Relaxed surfaces of MgSi2P2Cl2 (R-3m)

Miller indices refer to the conventional cell with roughly a = 3.6 Å, c = 41.2 Å. A slab's termination, or an adsorbate's site, needn't be the most stable one. Unless it was free, the lattice is the bulk crystal's, which may come from another functional.

A (0 1 -1 11) slab (10 Cl, 5 Mg, 10 P and 10 Si atoms), relaxed in r2SCAN+rVV10:
35
Lattice="3.5518 0 0 1.7759 17.7325 0 0 0 25.7505" pbc="T T F"
P 1.776 7.581 7.421
Cl 1.776 1.853 7.692
Si 1.776 9.841 7.781
Cl 3.552 16.268 7.93
Mg 3.552 0.346 8.141
Si 3.552 7.194 8.782
P 3.552 10.72 8.854
P 3.552 5.062 9.5
Si 3.552 8.951 10.288
Cl 1.776 14.201 10.363
Mg 3.552 15.93 10.417
Cl 1.776 17.677 10.549
Si 1.776 5.21 10.92
P 1.776 9.111 11.688
P 1.776 3.161 11.874
Si 1.776 6.981 12.467
Cl 3.552 12.221 12.822
Mg 1.776 13.944 12.875
Cl 3.552 15.668 12.929
Si 3.552 3.175 13.284
P 3.552 6.995 13.876
P 3.552 1.045 14.063
Si 3.552 4.945 14.831
Cl 1.776 10.211 15.202
Mg 3.552 11.958 15.334
Cl 1.776 13.687 15.387
Si 1.776 1.205 15.462
P 1.776 5.094 16.25
P 3.552 17.169 16.897
Si 1.776 2.962 16.968
Mg 1.776 9.81 17.609
Cl 3.552 11.62 17.821
Si 3.552 0.315 17.969
Cl 3.552 8.303 18.059
P 3.552 2.575 18.33

A (1 0 -1 13) slab (10 Cl, 5 Mg, 10 P and 10 Si atoms), relaxed in r2SCAN+rVV10 with the first 14 atoms held:
35
Lattice="3.5518 0 0 -1.7759 19.1024 0 0 0 26.7558" pbc="T T F"
Si 1.776 5.021 11.358
P 0 6.437 11.41
Cl 0 15.093 11.567
Cl 1.776 12.381 12.777
P 0 1.934 12.933
Si 1.776 3.35 12.986
Mg 1.776 14.81 13.274
Si 0 7.167 13.561
P 1.776 8.583 13.614
Cl 1.776 17.239 13.77
Cl 0 14.527 14.98
P 1.776 4.08 15.137
Si 0 5.496 15.189
Mg 0 16.956 15.477
Cl 0 10.121 7.248
Mg 1.776 10.497 8.769
P 0 18.086 9.174
Cl 1.776 12.898 9.319
Si 0 0.148 9.606
P 1.776 3.442 9.704
Si 0 2.267 10.594
Cl 0 10.184 10.556
Mg 0 12.63 11.05
Si 1.776 9.18 15.768
Cl 1.776 0.321 15.945
P 0 10.536 16.174
Cl 1.776 16.722 17.214
P 0 6.139 17.383
Si 1.776 7.542 17.389
Mg 0 0.031 17.741
Si 0 10.114 18.439
P 1.776 8.897 19.207
Cl 1.776 0.406 19.258
Si 0 12.261 19.365
P 1.776 13.444 19.743

A (1 0 -1 10) slab (10 Cl, 5 Mg, 10 P and 10 Si atoms), relaxed in r2SCAN+rVV10:
35
Lattice="3.5518 0 0 0 17.0986 0 0 0 27.4787" pbc="T T F"
Cl 0 11.427 7.074
P 1.776 0.02 7.735
Si 0 1.1 8.347
Mg 1.776 11.563 8.632
P 1.776 4.368 8.831
Si 0 3.115 9.533
Cl 1.776 13.85 9.544
Cl 0 10.993 10.357
Si 1.776 5.607 10.718
P 0 7.011 10.737
Mg 0 13.336 11.211
P 0 2.582 11.772
Cl 0 15.711 12.061
Si 1.776 3.904 12.283
Si 0 7.582 12.939
Cl 1.776 12.885 12.894
P 1.776 8.999 13.007
Mg 1.776 15.254 13.739
P 1.776 4.41 14.472
Si 0 5.828 14.54
Cl 1.776 0.525 14.585
Si 1.776 9.506 15.196
Cl 0 14.797 15.418
P 0 10.828 15.707
Mg 0 0.073 16.268
P 0 6.399 16.742
Si 1.776 7.802 16.761
Cl 0 2.417 17.122
Si 0 10.295 17.946
Cl 1.776 16.658 17.935
P 1.776 9.042 18.648
Mg 1.776 1.846 18.847
Si 0 12.309 19.131
P 1.776 13.39 19.743
Cl 0 1.983 20.404
